Relaxed structures: P4/nmm BaZrN2(001) on Pnnm CaCl2(010)

3 cells of BaZrN2(001) on 2 of CaCl2(010), with [100] along [001]; the film is strained by −0.5% and −0.7% in the plane and +0.8% along its normal. The learned potential PET-MAD placed the film on the substrate, for up to three pairs of terminations. DFT then relaxed up to 6 Å on each side of the interface, with the rest of the substrate held and the rest of the film rigid, and the same atoms of each slab alone.

The interface (18 Ba, 12 Ca, 24 Cl, 36 N and 18 Zr atoms), relaxed in r2SCAN+rVV10:
108
Lattice="4.1424 0 0 0 12.407 0 0 0 57.6" pbc="T T F"
Cl 0.005 4.192 6.528
Cl 0.005 10.395 6.528
Ca 2.074 3.147 7.814
Ca 2.074 9.351 7.814
Cl 0.004 1.544 8.77
Cl 0.004 7.747 8.77
Cl 2.073 4.706 10.017
Cl 2.073 10.91 10.017
Ca 0 0 11.008
Ca 0 6.204 11.008
Cl 2.071 1.423 12.081
Cl 2.071 7.627 12.081
Cl 0 4.525 13.155
Cl 0 10.728 13.155
Ca 2.071 3.102 14.236
Ca 2.071 9.305 14.236
Cl 0 1.679 15.316
Cl 0 7.882 15.316
Cl 2.071 4.78 16.391
Cl 2.071 10.984 16.391
Ca 0 0 17.471
Ca 0 6.204 17.471
Cl 2.071 1.423 18.552
Cl 2.071 7.627 18.552
Cl 0 4.525 19.627
Cl 0 10.728 19.627
Ca 2.072 3.052 20.741
Ca 2.072 9.303 20.724
Cl 0.001 1.536 21.731
Cl 0 7.804 21.722
Cl 2.071 4.631 22.963
Cl 2.081 10.736 23.061
Ca 4.142 6.213 23.902
Ca 0.011 12.352 24.006
Cl 2.082 1.342 24.892
Cl 2.071 7.329 25.127
Ba 2.103 9.197 27.983
Ba 2.092 1.034 28.082
Ba 2.09 5.143 28.069
N 0.004 3.104 28.344
N 0.003 7.177 28.345
N 0.002 11.322 28.252
Zr 0.011 11.319 30.249
Zr 0.011 3.066 30.317
Zr 0.011 7.197 30.32
N 0.01 0.974 31.023
N 0.01 9.273 31.048
N 2.082 11.328 30.995
N 2.082 3.051 31.057
N 0.01 5.128 31.072
N 2.082 7.199 31.059
Zr 2.082 0.978 31.778
Zr 2.082 5.126 31.793
Zr 2.082 9.27 31.78
N 2.082 0.989 33.775
N 2.082 5.124 33.775
N 2.082 9.26 33.775
Ba 0.011 3.057 33.971
Ba 0.011 7.192 33.971
Ba 0.011 11.328 33.971
Ba 2.082 0.989 36.525
Ba 2.082 5.124 36.525
Ba 2.082 9.26 36.525
N 0.011 3.057 36.721
N 0.011 7.192 36.721
N 0.011 11.328 36.721
Zr 0.011 3.057 38.717
Zr 0.011 7.192 38.717
Zr 0.011 11.328 38.717
N 0.011 0.989 39.464
N 2.082 3.056 39.457
N 0.011 5.124 39.464
N 2.082 7.192 39.457
N 0.011 9.26 39.464
N 2.082 11.328 39.457
Zr 2.082 0.989 40.205
Zr 2.082 5.124 40.205
Zr 2.082 9.26 40.205
N 2.082 0.989 42.2
N 2.082 5.124 42.2
N 2.082 9.26 42.2
Ba 0.011 3.057 42.397
Ba 0.011 7.192 42.397
Ba 0.011 11.328 42.397
Ba 2.082 0.989 44.95
Ba 2.082 5.124 44.95
Ba 2.082 9.26 44.95
N 0.011 3.057 45.147
N 0.011 7.192 45.147
N 0.011 11.328 45.147
Zr 0.011 3.056 47.14
Zr 0.011 7.192 47.14
Zr 0.011 11.327 47.14
N 0.013 0.985 47.875
N 2.082 3.054 47.864
N 0.013 5.121 47.875
N 2.082 7.19 47.864
N 0.013 9.257 47.875
N 2.082 11.325 47.864
Zr 2.082 0.987 48.615
Zr 2.082 5.122 48.615
Zr 2.082 9.258 48.615
N 2.078 0.983 50.595
N 2.078 5.119 50.595
N 2.078 9.255 50.595
Ba 0.018 3.054 50.961
Ba 0.018 7.19 50.961
Ba 0.018 11.325 50.961

The strained slab of P4/nmm BaZrN2(001) alone (18 Ba, 36 N and 18 Zr atoms), relaxed in r2SCAN+rVV10:
72
Lattice="4.1424 0 0 0 12.407 0 0 0 38.4" pbc="T T F"
Ba 2.104 0.964 7.795
Ba 2.104 5.1 7.797
Ba 2.103 9.235 7.794
N 0 3.036 8.066
N 0 7.173 8.066
N 0 11.307 8.066
Zr 0.012 3.035 10.044
Zr 0.012 7.171 10.044
Zr 0.012 11.306 10.044
N 0.01 0.967 10.794
N 2.083 3.035 10.782
N 0.01 5.103 10.793
N 2.082 7.171 10.782
N 0.01 9.239 10.794
N 2.083 11.307 10.782
Zr 2.082 0.967 11.527
Zr 2.082 5.103 11.527
Zr 2.082 9.239 11.527
N 2.081 0.968 13.519
N 2.081 5.104 13.519
N 2.081 9.24 13.519
Ba 0.01 3.036 13.715
Ba 0.01 7.172 13.715
Ba 0.01 11.307 13.715
Ba 2.081 0.968 16.269
Ba 2.081 5.104 16.269
Ba 2.081 9.239 16.269
N 0.01 3.036 16.465
N 0.01 7.172 16.465
N 0.01 11.307 16.465
Zr 0.01 3.036 18.461
Zr 0.01 7.172 18.461
Zr 0.01 11.307 18.461
N 0.01 0.968 19.208
N 2.081 3.036 19.202
N 0.01 5.104 19.208
N 2.081 7.172 19.202
N 0.01 9.239 19.208
N 2.081 11.307 19.202
Zr 2.081 0.968 19.949
Zr 2.081 5.104 19.949
Zr 2.081 9.239 19.949
N 2.081 0.968 21.945
N 2.081 5.104 21.945
N 2.081 9.24 21.945
Ba 0.01 3.036 22.141
Ba 0.01 7.172 22.141
Ba 0.01 11.307 22.141
Ba 2.081 0.968 24.695
Ba 2.081 5.104 24.695
Ba 2.081 9.239 24.695
N 0.01 3.036 24.891
N 0.01 7.172 24.891
N 0.01 11.307 24.891
Zr 0.01 3.035 26.884
Zr 0.01 7.171 26.884
Zr 0.01 11.307 26.884
N 0.013 0.965 27.62
N 2.081 3.034 27.609
N 0.013 5.1 27.62
N 2.081 7.169 27.609
N 0.013 9.236 27.62
N 2.081 11.305 27.609
Zr 2.082 0.966 28.36
Zr 2.082 5.102 28.36
Zr 2.082 9.238 28.36
N 2.077 0.963 30.339
N 2.077 5.098 30.339
N 2.077 9.234 30.339
Ba 0.017 3.033 30.705
Ba 0.017 7.169 30.705
Ba 0.017 11.305 30.705
